Relaxed structures: amorphous SiO2/HfO2 with an oxide layer of 75% Ba and 25% Ac

Each slab has the added oxide between SiO2 below and HfO2 above. Learned potentials melted, quenched and relaxed it. DFT then relaxed only its middle, for up to 12 steps.

A slab (Ac2Ba6Hf24O105Si24), relaxed in r2SCAN:
161
Lattice="10.5 0 0 0 10.5 0 0 0 30" pbc="T T F"
O 8.869 8.301 5.371
O 10.175 5.834 5.492
O 0.759 0.532 5.628
O 6.502 7.397 5.618
O 6.655 10.052 5.621
O 0.396 3.266 5.673
O 6.299 2.237 5.757
O 8.28 4 5.772
O 0.887 8.255 5.932
Si 7.415 8.677 6.015
Si 10.03 7.358 6.058
Si 9.808 4.388 6.166
O 5.803 4.938 6.17
Si 6.811 3.659 6.364
Si 0.844 1.93 6.479
Si 6.358 0.833 6.602
Si 0.954 9.727 6.614
Si 6.037 6.415 6.813
O 2.39 1.992 7.042
O 4.859 0.7 7.318
O 2.43 9.941 7.282
O 7.738 0.859 7.5
O 4.779 7.23 7.455
O 9.678 7.114 7.622
O 10.159 9.803 7.636
O 10.222 1.77 7.678
O 7.6 8.695 7.657
Si 3.263 0.778 7.752
O 9.866 4.404 7.781
O 6.827 3.411 7.96
O 7.197 6.24 7.972
Si 9.21 0.554 8.147
Si 8.287 7.394 8.39
O 2.878 5.903 8.522
O 4.265 3.652 8.779
Si 3.914 7.117 8.798
O 1.619 3.799 8.943
Si 5.815 3.235 9.232
Si 0.113 4.313 9.218
O 3.075 8.443 9.201
O 3.174 0.851 9.334
Si 3.001 4.497 9.326
O 8.974 0.325 9.711
O 5.668 1.744 9.846
O 0.087 5.759 9.917
O 8.55 7.441 9.956
O 0.516 8.276 10.042
O 4.734 6.788 10.191
Si 2.043 8.523 10.44
O 10.134 3.365 10.463
O 6.508 4.052 10.473
Si 10.045 7.106 10.606
Si 2.72 0.876 10.861
O 3.183 4.866 10.927
O 1.947 2.251 11.095
O 2 9.957 11.188
Si 8.856 0.613 11.312
Si 5.49 1.071 11.345
O 8.086 2.047 11.435
O 6.146 10.171 11.399
Si 3.75 6.317 11.467
O 2.508 7.4 11.524
Si 0.457 2.553 11.617
O 10.351 1.082 11.804
Si 7.093 3.259 11.807
O 3.948 0.931 11.874
Ba 6.87 7.917 12.012
O 9.87 7.106 12.166
O 8.612 9.896 12.287
O 5.855 2.324 12.394
O 7.458 4.3 12.934
O 4.489 6.335 12.857
O 0.565 3.277 13.062
Ba 0.203 9.275 13.577
Ba 9.575 5.316 13.94
Ba 4.988 4.184 14.107
O 1.236 0.988 14.433
O 7.502 7.751 14.371
Si 0.914 2.558 14.605
O 2.251 3.296 15.179
O 9.981 2.807 15.373
O 0.942 7.176 15.394
Ba 3.612 1.064 15.558
Ba 3.572 7.307 15.858
O 5.995 2.512 16.005
O 5.794 5.871 16.039
Hf 7.233 7.303 16.142
Ac 8.084 1.537 16.157
O 8.851 6.074 16.232
O 2.571 9.547 16.606
O 5.829 8.733 16.882
O 8.91 8.655 16.903
Hf 10.377 7.083 16.958
Ac 5.724 4.152 17.895
O 0.38 5.428 18.061
O 8.041 2.773 18.164
O 3.668 5.851 18.241
O 0.339 0.461 18.425
O 4.113 0.461 18.372
O 0.634 8.379 18.449
Hf 2.136 9.755 18.447
O 7.451 0.087 18.454
O 7.689 5.467 18.494
Hf 5.552 9.498 18.678
Hf 9.331 9.474 18.715
Hf 2.128 4.626 18.831
O 3.43 3.098 18.898
Hf 9.323 4.235 18.992
O 0.707 3.218 19.193
O 3.542 8.539 19.263
O 5.888 7.807 19.669
O 8.645 8.058 19.764
O 5.863 2.651 19.914
Hf 7.498 1.542 20.008
Hf 0.314 1.536 20.149
Hf 4.13 1.605 20.054
Hf 4.095 6.749 20.075
Hf 7.484 6.563 20.15
O 2.215 0.57 20.386
O 9.107 2.714 20.412
O 5.721 0.174 20.511
O 9.23 0.182 20.503
O 2.425 5.479 20.536
O 5.64 5.474 20.529
O 9.121 5.349 20.596
O 0.464 1.41 22.204
O 3.968 1.406 22.203
O 7.472 1.409 22.208
O 0.468 6.661 22.216
O 3.97 6.656 22.213
O 7.475 6.658 22.212
O 0.471 4.134 22.412
O 3.967 4.13 22.402
O 7.473 4.132 22.407
O 0.472 9.381 22.404
O 3.973 9.379 22.398
O 7.476 9.381 22.402
Hf 9.223 0 22.69
Hf 2.221 5.248 22.7
Hf 5.72 5.247 22.693
Hf 9.222 5.25 22.7
Hf 2.222 10.496 22.684
Hf 5.724 10.497 22.687
Hf 0.469 2.658 23.794
Hf 3.968 2.658 23.789
Hf 7.47 2.661 23.794
Hf 0.473 7.914 23.799
Hf 3.974 7.912 23.794
Hf 7.475 7.912 23.794
O 2.218 1.365 24.155
O 5.72 1.365 24.16
O 9.22 1.368 24.165
O 2.222 3.807 24.227
O 5.717 3.807 24.217
O 9.22 3.809 24.226
O 2.222 6.619 24.17
O 5.725 6.617 24.165
O 9.222 6.62 24.174
O 2.225 9.062 24.217
O 5.724 9.059 24.215
O 9.224 9.064 24.222

A slab (Ac2Ba6Hf24O105Si24), relaxed in r2SCAN:
161
Lattice="10.5 0 0 0 10.5 0 0 0 29" pbc="T T F"
O 4.819 0.511 5.028
O 2.461 5.691 5.191
O 5.513 8.206 5.18
O 7.657 6.452 5.333
O 1.726 8.403 5.295
O 7.354 10.024 5.296
O 10.147 10.12 5.268
O 2.208 0.648 5.356
O 3.628 3.132 5.382
O 5.112 5.533 5.369
O 10.402 6.494 5.562
Si 5.764 9.775 5.623
Si 3.611 1.467 5.705
Si 3.704 4.766 5.794
Si 6.106 6.777 5.772
Si 1.471 6.856 5.829
Si 1.202 9.896 5.774
Si 8.765 9.824 6.112
Si 8.962 6.721 6.304
O 8.879 8.307 6.709
O 5.441 9.821 7.23
O 8.666 0.412 7.302
O 3.866 1.414 7.305
O 8.414 3.063 7.45
O 3.632 4.993 7.415
O 1.766 6.825 7.438
O 6.324 6.992 7.377
O 1.096 9.805 7.379
O 8.94 5.704 7.583
Si 5.03 0.634 8.122
Si 7.987 1.631 8.099
O 6.371 1.542 8.172
Si 3.048 6.274 8.26
Si 8.961 4.293 8.38
O 0.422 1.423 8.54
O 4.09 7.516 8.458
O 0.04 3.918 8.741
Si 1.076 10.471 8.818
Si 5.61 7.044 8.853
O 2.58 0.042 9.256
Si 0.803 2.646 9.515
O 8.036 4.677 9.613
O 4.708 0.65 9.714
O 8.427 1.734 9.668
O 5.138 5.681 9.686
O 2.566 5.818 9.747
O 2.373 2.529 9.897
Ba 0.033 6.967 9.911
O 6.54 7.812 9.887
O 0.338 9.681 10.061
Si 3.228 1.081 10.436
Si 3.887 5.697 10.765
O 6.053 3.353 10.898
O 0.051 2.427 10.953
Si 7.322 4.33 11.036
Si 8.957 2.06 11.167
O 8.785 7.593 11.222
Si 7.234 7.422 11.38
O 2.171 0.406 11.617
O 3.744 4.324 11.555
Si 1.1 9.69 11.588
O 6.961 5.746 11.693
O 1.768 8.21 11.655
O 4.067 1.801 11.762
O 8.432 3.458 11.815
O 3.931 6.889 11.826
Si 4.864 3.189 12.01
O 8.624 0.851 12.132
O 6.444 8.051 12.586
O 0.066 9.783 12.785
Si 2.804 7.625 12.865
Ba 1.69 2.988 13.144
Si 9.481 0.313 13.488
O 5.274 3.441 13.508
Ba 5.795 10.338 13.451
O 2.073 6.447 13.669
O 3.479 8.794 13.691
O 10.323 1.532 14.083
Ac 5.913 6.062 14.153
O 8.364 10.031 14.308
O 7.821 4.919 15.105
O 1.62 3.951 15.335
O 7.198 7.59 15.597
Hf 1.963 5.78 15.705
O 4.048 5.925 15.761
O 6.008 10.37 15.912
O 0.053 6.542 16.025
Ba 2.539 10.319 16.076
Hf 7.804 9.513 16.29
Hf 8.517 6.216 16.4
Ba 9.886 2.94 16.452
O 9.412 0.15 16.769
Ba 5.422 3.396 16.868
O 3.994 1.498 17.548
O 8.908 8.068 17.592
O 7.006 5.529 17.721
O 1.446 1.542 17.784
O 1.902 5.888 17.766
Ac 5.136 7.088 17.783
O 3.859 9.128 17.799
O 6.768 1.584 17.955
O 6.656 9.043 18.027
O 9.479 5.294 18.094
O 1.128 8.934 18.068
Hf 5.313 0.151 18.305
Hf 0.154 7.073 18.343
Hf 10.486 0.31 18.498
O 9.541 2.138 18.79
O 3.845 3.829 18.97
Hf 2.738 1.969 19.303
Hf 7.84 1.711 19.623
Hf 2.627 5.261 19.611
Hf 7.96 5.431 19.556
O 3.739 7.088 19.63
Hf 7.928 8.664 19.619
Hf 2.684 8.922 19.56
O 9.023 10.32 19.742
O 3.843 0.211 19.765
O 9.221 7.105 19.884
O 1.502 3.586 20.032
O 7.093 3.613 19.977
O 6.643 7 19.987
O 1.294 7.078 20.034
O 1.351 0.115 20.055
O 6.52 0.054 20.075
O 2.561 1.823 21.691
O 7.814 1.824 21.709
O 2.557 5.322 21.691
O 7.809 5.327 21.708
O 2.563 8.836 21.692
O 7.818 8.833 21.709
O 0.032 1.824 21.895
O 5.288 1.826 21.901
O 0.029 5.323 21.892
O 5.284 5.328 21.895
O 0.035 8.825 21.897
O 5.289 8.829 21.9
Hf 1.149 0.076 22.177
Hf 6.403 0.077 22.195
Hf 1.145 3.574 22.175
Hf 6.399 3.576 22.191
Hf 1.144 7.074 22.174
Hf 6.398 7.077 22.192
Hf 3.808 1.825 23.282
Hf 9.066 1.821 23.292
Hf 3.807 5.325 23.279
Hf 9.063 5.322 23.291
Hf 3.811 8.829 23.28
Hf 9.068 8.824 23.292
O 2.514 3.577 23.648
O 2.515 7.078 23.643
O 2.518 0.08 23.653
O 4.958 0.076 23.714
O 7.772 0.076 23.671
O 10.215 0.073 23.712
O 4.954 3.578 23.709
O 7.768 3.575 23.665
O 10.211 3.573 23.71
O 4.954 7.076 23.711
O 7.769 7.076 23.665
O 10.211 7.07 23.707

A slab (Ac2Ba6Hf24O105Si24), relaxed in r2SCAN:
161
Lattice="10.5 0 0 0 10.5 0 0 0 30" pbc="T T F"
O 3.032 5.545 5.346
O 3.666 2.724 5.423
O 1.016 7.548 5.381
O 8.821 7.913 5.648
O 10.329 9.98 5.572
O 4.324 0.111 5.808
O 6.169 8.656 5.771
O 1.853 0.997 5.954
O 6.963 6.157 6.011
Si 2.386 6.914 6.028
O 3.54 8.05 6.009
Si 10.304 8.427 6.05
O 9.912 2.078 6.068
Si 3.625 4.202 6.113
Si 3.38 1.358 6.275
Si 7.364 7.682 6.315
Si 0.332 0.782 6.39
Si 4.714 9.126 6.353
O 7.902 3.769 6.5
O 5.187 4.408 6.48
O 10.488 4.592 6.792
Si 9.413 3.357 6.935
Si 6.7 4.818 6.857
O 2.556 3.998 7.336
O 1.871 6.428 7.512
Si 1.29 4.928 7.748
O 10.494 8.426 7.68
O 3.558 1.579 7.882
O 7.48 7.823 7.914
O 0.295 0.471 7.994
O 4.841 9.188 7.954
O 9.469 2.91 8.496
O 6.757 5.049 8.469
Si 10.331 9.633 8.769
O 4.723 3.605 9.096
O 8.761 9.637 9.219
Si 4.183 2.107 9.257
O 0.974 4.543 9.26
Si 7.681 8.397 9.39
Si 5.038 9.821 9.441
O 5.322 0.935 9.523
Si 10.109 3.809 9.716
Si 5.845 4.594 9.791
O 6.403 9.147 10.027
O 0.721 9.499 10.072
O 9.19 5.035 10.201
O 3.787 9.488 10.389
O 3.078 2.067 10.454
O 8.156 7.352 10.515
O 5.263 5.78 10.633
O 6.598 3.474 10.792
O 10.426 2.806 10.942
Si 9.282 6.342 11.152
O 0.151 7.191 11.182
Ba 8.495 0.838 11.311
Si 0.483 8.777 11.542
Si 3.471 9.506 12.008
Si 3.204 2.06 12.079
O 1.99 8.808 12.168
Si 6.105 3.007 12.306
Ba 3.314 6.153 12.311
O 9.798 9.462 12.315
O 4.437 3.095 12.439
Si 0.521 3.444 12.383
O 1.008 4.917 12.371
O 3.48 0.547 12.57
O 8.752 5.865 12.624
O 6.607 1.546 12.652
O 1.758 2.433 12.764
O 4.515 8.666 12.826
O 9.601 3.34 13.284
O 6.954 4.033 13.283
Ba 6.787 7.644 13.469
Si 8.465 4.556 13.588
O 4.934 6.199 14.337
O 7.415 9.687 14.884
O 8.543 4.882 15.134
O 2.379 6.648 15.104
Ba 7.834 1.751 15.172
Ba 4.847 10.175 15.288
O 9.797 0.222 15.648
O 5.302 2.077 15.563
Si 3.927 6.221 15.577
O 2.337 9.764 15.62
Ba 0.658 4.931 15.858
O 7.577 7.29 16.069
Hf 1.072 0.714 16.177
O 3.776 4.708 16.163
Hf 8.773 8.964 16.187
O 0.042 7.891 16.269
O 1.347 2.602 16.43
O 4.119 7.513 16.592
Hf 1.981 8.084 16.595
Hf 5.146 3.422 16.906
Hf 7.646 5.599 17.095
O 7.232 3.33 17.22
O 5.764 5.333 17.798
O 8.206 9.643 17.904
O 1.208 0.258 18.011
O 5.026 10.463 18.045
O 9.204 4.769 18.067
O 1.687 5.344 18.207
O 2.09 8.181 18.615
Ac 5.672 8.19 18.601
O 4.775 2.917 18.771
O 7.781 6.785 18.765
O 9.548 1.66 18.941
Ac 1.413 2.933 18.988
Hf 8.167 3.034 19.054
O 4.169 6.608 19.628
Hf 4.915 0.846 19.747
O 7.016 1.516 19.681
Hf 5.052 4.846 19.749
Hf 1.847 9.975 19.719
Hf 8.565 10.479 19.693
O 2.93 1.266 19.761
Hf 2.106 6.347 19.767
Hf 9.157 5.877 19.908
O 0.2 6.923 20.104
O 7.035 4.339 20.231
O 10.072 4.042 20.28
O 3.195 4.334 20.304
O 3.718 9.44 20.299
O 6.899 9.455 20.301
O 10.388 9.68 20.272
O 1.672 0.226 21.904
O 5.18 0.228 21.899
O 8.683 0.222 21.908
O 1.669 5.473 21.905
O 5.178 5.473 21.901
O 8.674 5.472 21.904
O 1.673 2.948 22.093
O 8.674 2.944 22.093
O 5.176 2.951 22.094
O 1.677 8.201 22.096
O 5.181 8.203 22.084
O 8.683 8.197 22.096
Hf 3.424 4.069 22.386
Hf 6.927 4.069 22.388
Hf 10.422 4.067 22.386
Hf 3.43 9.32 22.382
Hf 6.934 9.32 22.383
Hf 10.43 9.321 22.393
Hf 1.675 1.484 23.485
Hf 5.177 1.485 23.483
Hf 8.675 1.484 23.489
Hf 1.674 6.734 23.485
Hf 5.177 6.737 23.478
Hf 8.676 6.732 23.486
O 3.432 0.196 23.85
O 6.928 0.197 23.852
O 10.43 0.195 23.865
O 3.424 2.637 23.913
O 6.925 2.638 23.918
O 10.424 2.636 23.914
O 3.425 5.448 23.85
O 6.927 5.447 23.857
O 10.424 5.444 23.857
O 3.43 7.887 23.907
O 6.925 7.888 23.908
O 10.427 7.885 23.921

A slab (Ac2Ba6Hf24O105Si24), relaxed in r2SCAN:
161
Lattice="10.5 0 0 0 10.5 0 0 0 30" pbc="T T F"
O 9.397 2.346 5.364
O 0.727 4.237 5.397
O 8.346 4.826 5.371
O 1.41 1.772 5.834
Si 9.644 3.925 5.766
O 10.32 10.194 5.855
O 3.377 3.662 6.041
O 6.551 6.678 5.978
Si 10.37 1.303 6.15
Si 1.814 3.294 6.244
O 2.364 9.515 6.359
Si 7.235 5.285 6.487
O 6.019 4.172 6.632
O 4.699 8.564 6.583
Si 0.819 9.331 6.81
O 4.219 6.012 6.902
Si 4.443 4.417 7.025
Si 5.361 7.169 6.97
O 0.429 7.787 7.138
O 9.6 4.135 7.353
Si 3.451 9.07 7.487
O 9.992 1.498 7.731
O 1.483 3.366 7.842
O 7.773 5.666 7.997
O 2.749 7.837 8.325
O 0.869 9.965 8.31
O 5.973 1.445 8.502
O 4.112 3.984 8.55
Si 0.24 4.218 8.471
Si 1.226 7.245 8.486
O 5.928 7.349 8.497
O 4.053 10.207 8.49
O 0.948 5.666 8.583
Si 10.428 0.563 8.985
Si 7.256 6.703 9.178
Si 5.315 0.29 9.33
Ba 7.384 3.047 9.356
O 9.009 10.463 9.488
O 8.26 7.894 9.581
O 9.99 3.889 9.855
O 0.775 7.855 9.926
O 6.48 9.752 9.86
O 0.64 1.278 10.196
Si 3.785 3.972 10.164
Si 8.008 9.395 10.222
O 2.431 3.102 10.346
O 7.106 5.655 10.405
O 4.577 0.717 10.726
O 5.037 3.268 10.901
O 3.53 5.368 10.929
O 2.582 9.6 10.869
Si 1.477 2.171 11.235
O 1.018 5.482 11.259
Si 1.501 8.457 11.253
Si 10.379 4.413 11.387
Si 3.485 0.12 11.711
O 8.315 9.449 11.791
Si 7.49 5.319 12.007
O 0.394 3.038 12.084
O 7.134 3.7 12.148
O 9.138 5.118 12.094
Si 2.413 5.808 12.08
O 2.429 7.425 12.062
O 2.389 1.278 12.217
O 0.394 9.118 12.201
Si 5.565 3.244 12.493
O 6.904 6.334 12.984
Si 9.439 9.262 13.004
O 5.717 1.722 13.052
O 4.086 10.13 13.13
O 4.862 4.206 13.476
O 2.235 5.252 13.533
O 9.655 0.098 13.893
O 9.122 8.01 13.915
Si 5.051 0.605 14.136
O 6.323 10.329 14.684
Ac 1.578 0.363 14.773
Ba 10.285 5.842 14.776
Ba 7.972 1.838 14.887
Ba 6.038 7.643 14.886
O 4.049 1.393 15.126
O 0.995 2.686 15.116
Ba 3.431 4.027 15.474
O 1.273 8.4 15.568
O 8.074 6.489 16.24
O 4.166 9.346 16.169
O 8.967 3.78 16.449
Ba 9.271 8.792 16.446
O 4.02 6.513 16.506
O 0.267 0.677 16.77
Hf 2.797 8.179 16.751
Hf 0.29 2.915 16.902
O 1.071 4.789 17.08
O 7.058 1.392 17.336
O 5.769 4.488 17.44
Hf 7.682 5.086 17.518
Ac 4.697 0.559 17.993
O 2.073 2.119 18.172
O 2.391 9.695 18.18
Hf 4.612 5.88 18.349
O 10.303 7.148 18.371
O 6.374 6.83 18.517
O 9.782 2.061 18.594
O 2.744 7.135 18.567
Hf 0.879 0.458 18.824
Hf 1.23 5.747 18.842
Hf 8.052 0.784 18.869
O 9.537 9.867 18.892
O 6.82 9.752 19.016
O 3.201 4.618 19.068
O 8.585 4.67 19.256
O 4.49 9.406 19.858
Hf 2.645 2.929 20.036
O 0.815 4.231 20.037
Hf 6.206 8.142 20.061
Hf 9.933 8.182 20.071
Hf 2.803 8.474 20.136
O 4.202 1.79 20.224
Hf 9.554 3.278 20.191
O 1.061 9.509 20.325
O 0.994 1.693 20.542
O 8.072 1.807 20.548
O 4.513 6.918 20.472
O 1.059 6.955 20.601
O 8.088 7.466 20.555
O 2.756 2.97 22.199
O 6.256 2.972 22.2
O 9.75 2.974 22.201
O 2.755 8.222 22.211
O 6.257 8.224 22.212
O 9.749 8.225 22.213
O 2.757 0.443 22.396
O 6.259 0.443 22.399
O 9.757 0.445 22.399
O 2.758 5.696 22.402
O 6.26 5.697 22.404
O 9.758 5.698 22.407
Hf 1.008 1.559 22.682
Hf 4.509 1.558 22.682
Hf 8.007 1.562 22.685
Hf 1.008 6.811 22.696
Hf 4.51 6.81 22.696
Hf 8.008 6.814 22.699
Hf 2.758 4.221 23.785
Hf 6.259 4.221 23.787
Hf 9.758 4.222 23.788
Hf 2.758 9.477 23.791
Hf 6.258 9.476 23.794
Hf 9.757 9.478 23.795
O 1.009 0.124 24.213
O 4.507 0.123 24.214
O 8.008 0.125 24.216
O 1.007 2.928 24.153
O 4.508 2.927 24.154
O 8.006 2.929 24.16
O 1.011 5.369 24.219
O 4.508 5.368 24.218
O 8.009 5.37 24.22
O 1.005 8.182 24.166
O 4.507 8.181 24.168
O 8.005 8.182 24.174

A slab (Ac2Ba6Hf24O105Si24), relaxed in r2SCAN:
161
Lattice="10.5 0 0 0 10.5 0 0 0 30" pbc="T T F"
O 9.19 0.723 5.33
O 6.332 1.3 5.309
O 3.861 0.31 5.473
O 1.359 10.039 5.556
O 3.289 8.157 5.736
O 3.444 5.372 5.889
Si 7.74 1.018 6.084
Si 2.856 9.693 6.119
Si 10.483 0.13 6.201
Si 4.929 1.329 6.163
O 4.402 2.863 6.243
Si 3.821 6.833 6.516
O 5.456 6.79 6.533
Si 3.469 4.04 6.839
O 7.414 4.981 6.802
O 1.947 3.514 6.888
O 8.003 7.577 6.899
O 7.447 10.14 6.866
O 9.841 3.925 7.037
O 0.426 1.409 7.071
O 7.867 2.301 7.07
O 9.927 9.384 7.075
Si 6.879 6.454 7.227
Si 0.567 2.962 7.463
Si 8.284 3.799 7.498
Si 8.409 9.022 7.504
O 5.157 0.792 7.697
O 3.045 9.826 7.749
O 3.082 6.84 7.994
O 3.98 4.497 8.344
O 5.314 8.679 8.517
Si 4.472 10.071 8.522
O 6.716 6.516 8.847
O 0.556 2.949 9.081
O 8.104 3.951 9.09
O 8.279 9.181 9.096
Si 3.447 5.807 9.186
Si 5.754 7.545 9.613
O 6.566 0.451 9.809
O 4.135 10.497 10.047
O 4.578 6.553 10.136
O 4.81 2.588 10.214
O 2.288 5.508 10.274
Si 7.417 9.703 10.361
Si 5.22 1.129 10.529
Si 0.365 2.571 10.586
Si 8.28 3.821 10.701
O 6.482 8.389 10.817
O 10.358 1.049 10.905
O 9.838 3.688 11.173
O 7.569 2.495 11.302
O 7.648 5.109 11.456
O 1.684 2.403 11.553
Si 2.025 6.039 11.827
O 1.948 10.109 11.835
O 7.997 10.297 11.785
O 2.587 7.574 11.959
Si 1.038 0.907 12.072
O 5.66 0.955 12.148
O 0.415 6.159 12.097
Ba 4.798 4.024 12.167
Si 7.293 1.23 12.289
O 2.639 5.061 12.904
Si 2.074 8.852 12.852
Si 7.738 5.553 13.066
O 8.702 6.909 13.182
O 0.502 8.487 13.335
Si 10.333 6.976 13.374
O 6.25 6.039 13.464
O 0.541 1.086 13.552
O 7.674 1.555 13.793
Ac 5.557 8.359 13.94
O 8.241 4.35 14.011
Ba 0.448 3.671 14.082
O 3.08 9.098 14.064
O 5.085 3.388 14.706
O 0.184 6.352 14.797
Ba 9.362 10.327 15.005
Hf 7.216 2.791 15.454
O 4.538 6.895 15.481
O 7.21 8.694 15.484
Hf 5.006 5.029 15.814
O 1.28 2.318 16.222
Ba 2.163 7.717 16.218
O 6.179 1.376 16.279
O 8.996 2.362 16.25
Ba 8.506 6.585 16.301
O 6.801 4.594 16.424
Ac 3.733 1.765 16.557
O 0.14 9.336 16.962
O 3.691 4.329 17.129
O 3.572 9.973 17.427
Hf 10.473 2.665 17.606
O 10.294 4.772 17.648
Ba 6.458 9.685 17.855
O 4.643 2.261 18.738
Hf 0.008 9.533 18.834
O 9.967 1.056 18.925
O 1.718 2.935 18.9
O 8.199 6.017 18.909
O 4.694 7.786 18.864
O 1.541 7.989 18.917
Si 9.417 4.95 19.006
O 8.712 8.682 19.026
Hf 3.652 4.017 19.137
O 8.864 3.443 19.158
Hf 3.319 9.257 19.255
O 5.282 4.978 19.732
O 7.097 0.736 19.841
O 1.676 10.453 19.858
O 2.839 5.548 20.185
O 10.24 5.672 20.241
O 4.527 10.361 20.285
Hf 8.569 7.293 20.438
Hf 5.335 1.601 20.495
Hf 1.573 1.805 20.53
Hf 8.494 1.972 20.475
Hf 4.906 6.72 20.497
Hf 1.457 6.856 20.597
O 3.374 2.715 20.995
O 6.71 7.713 20.985
O 10.333 8.212 21.048
O 10.373 2.615 21.139
O 6.854 2.916 21.12
O 3.213 7.985 21.068
O 1.565 1.597 22.697
O 5.061 1.598 22.699
O 8.564 1.598 22.698
O 1.565 6.848 22.702
O 5.062 6.848 22.703
O 8.561 6.849 22.702
O 1.562 4.119 22.89
O 5.063 4.12 22.895
O 8.563 4.12 22.893
O 1.562 9.369 22.893
O 5.066 9.372 22.892
O 8.562 9.37 22.896
Hf 3.312 3.002 23.183
Hf 6.812 3.003 23.183
Hf 10.313 3.002 23.183
Hf 3.314 8.252 23.186
Hf 6.811 8.251 23.189
Hf 10.313 8.252 23.187
Hf 1.563 0.337 24.279
Hf 5.064 0.337 24.28
Hf 8.563 0.335 24.282
Hf 1.563 5.585 24.281
Hf 5.062 5.586 24.284
Hf 8.563 5.586 24.282
O 3.312 1.626 24.655
O 6.814 1.62 24.65
O 10.313 1.622 24.652
O 3.31 4.434 24.71
O 6.814 4.431 24.712
O 10.313 4.432 24.71
O 3.313 6.876 24.658
O 6.81 6.871 24.658
O 10.313 6.873 24.656
O 3.314 9.686 24.709
O 6.812 9.68 24.717
O 10.314 9.682 24.713

A slab (Ac2Ba6Hf24O105Si24), relaxed in r2SCAN:
161
Lattice="10.5 0 0 0 10.5 0 0 0 30" pbc="T T F"
O 3.067 4.83 5.401
O 5.625 4.54 5.52
O 4.667 7.1 5.469
O 2.52 8.545 5.596
O 5.421 1.825 5.781
O 1.335 2.779 5.81
Si 4.436 5.567 5.915
O 0.04 7.7 5.93
O 4.965 9.688 5.913
O 0.708 10.421 5.853
O 9.241 5.176 6.041
Si 4.02 8.399 6.205
O 3.071 0.876 6.302
O 7.597 3.036 6.279
Si 1.106 8.886 6.313
Si 1.522 1.25 6.416
Si 5.995 3.208 6.385
Si 2.011 4.146 6.442
Si 4.64 0.647 6.547
Si 10.241 6.297 6.708
O 1.077 5.396 6.896
Si 8.636 4.002 7.01
O 4.352 5.691 7.535
O 9.753 3.099 7.751
O 2.792 3.655 7.796
O 3.855 8.33 7.835
O 5.402 3.393 7.91
O 1.316 8.785 7.94
O 1.115 1.322 7.961
O 5.012 0.699 8.131
O 9.558 6.74 8.128
O 7.817 4.798 8.166
Si 4.153 4.334 8.394
Si 10.461 2.067 8.769
Si 2.661 8.774 8.857
Si 8.626 5.834 9.096
O 9.386 0.986 9.258
Si 4.803 0.113 9.6
O 3.247 10.105 9.634
O 7.425 6.902 9.719
O 5.844 9.335 9.917
O 0.521 2.942 10.026
O 4.297 4.173 9.998
O 2.535 7.661 9.998
O 8.541 9.17 10.022
O 9.531 5.221 10.234
Si 7.191 8.431 10.364
Si 9.426 10.449 10.516
O 4.816 1.401 10.587
O 0.365 9.935 10.908
Ba 4.603 6.616 10.998
Si 10.302 4.017 11.078
Si 4.524 2.925 11.186
O 8.592 0.63 11.729
O 9.074 3.213 11.741
Ba 0.605 7.391 11.78
O 6.864 8.179 11.942
O 5.88 3.309 11.989
O 0.815 4.771 12.006
O 3.233 2.999 12.071
Ba 1.999 0.817 12.249
Si 8.963 1.897 12.697
O 3.446 6.75 13.086
O 10.294 1.673 13.541
Si 7.31 7.916 13.524
Si 6.204 2.9 13.57
O 8.602 6.946 13.598
O 7.658 2.139 13.654
O 5.105 1.795 14.071
O 0.916 8.496 14.093
Ba 2.187 4.551 14.167
O 5.878 7.335 14.201
Si 4.147 7.341 14.407
O 6.146 4.186 14.47
O 7.841 9.127 14.45
O 2.808 0.809 14.74
O 3.75 8.841 14.809
Hf 9.661 7.98 15.199
Si 4.093 1.642 15.357
Hf 1.814 9.66 15.511
O 0.215 6.188 15.661
O 3.866 6.322 15.653
O 3.458 3.046 15.899
O 10.304 9.707 15.994
Ba 9.274 1.682 16.06
Ac 6.616 5.505 16.337
O 8.833 4.342 16.352
Ba 6.022 9.308 16.405
O 0.874 3.734 16.541
O 4.884 1.08 16.645
Si 10.281 4.966 16.656
O 8.402 7.35 16.742
O 2.16 8.449 17.03
O 1.966 0.726 17.312
Hf 2.352 2.679 17.591
Hf 3.279 6.807 17.67
O 5.113 7.274 17.875
O 7.145 0.505 18.067
O 10.418 5.578 18.225
O 3.349 4.865 18.275
O 9.986 0.886 18.442
O 7.461 5.428 18.599
Hf 8.82 7.04 18.75
O 4.082 10.022 18.738
Hf 2.143 9.655 18.814
Hf 5.358 1.167 18.92
O 10.05 8.626 18.91
O 3.644 2.394 19.147
Hf 8.586 10.053 19.128
O 1.134 3.136 19.241
O 7.426 8.366 19.285
O 2.817 7.809 19.394
O 5.991 3.062 19.562
Hf 0.094 1.607 20.126
Hf 3.949 4.209 20.094
Hf 0.286 4.747 20.104
O 9.24 3.295 20.195
Hf 7.407 4.273 20.173
Ac 5.148 8.3 20.3
O 1.695 0.378 20.406
O 5.677 0.294 20.625
O 5.503 5.445 20.633
O 9.094 5.864 20.592
O 9.009 0.499 20.75
O 2.167 5.222 20.671
O 0.315 4.226 22.302
O 3.812 4.225 22.303
O 7.312 4.226 22.301
O 0.314 9.477 22.3
O 3.812 9.475 22.301
O 7.314 9.476 22.298
O 0.315 1.504 22.495
O 3.815 1.503 22.495
O 7.314 1.502 22.494
O 0.315 6.753 22.495
O 3.814 6.751 22.498
O 7.315 6.752 22.494
Hf 2.064 0.39 22.785
Hf 5.563 0.389 22.784
Hf 9.065 0.39 22.783
Hf 2.063 5.639 22.787
Hf 5.564 5.638 22.786
Hf 9.065 5.639 22.786
Hf 0.315 2.975 23.884
Hf 3.814 2.974 23.886
Hf 7.314 2.974 23.885
Hf 0.315 8.226 23.885
Hf 3.815 8.225 23.886
Hf 7.315 8.225 23.882
O 2.065 1.827 24.309
O 5.564 1.829 24.309
O 9.064 1.827 24.308
O 2.061 4.269 24.261
O 5.564 4.271 24.261
O 9.064 4.268 24.258
O 2.064 7.078 24.311
O 5.566 7.08 24.308
O 9.064 7.078 24.31
O 2.062 9.52 24.259
O 5.565 9.52 24.258
O 9.062 9.519 24.256
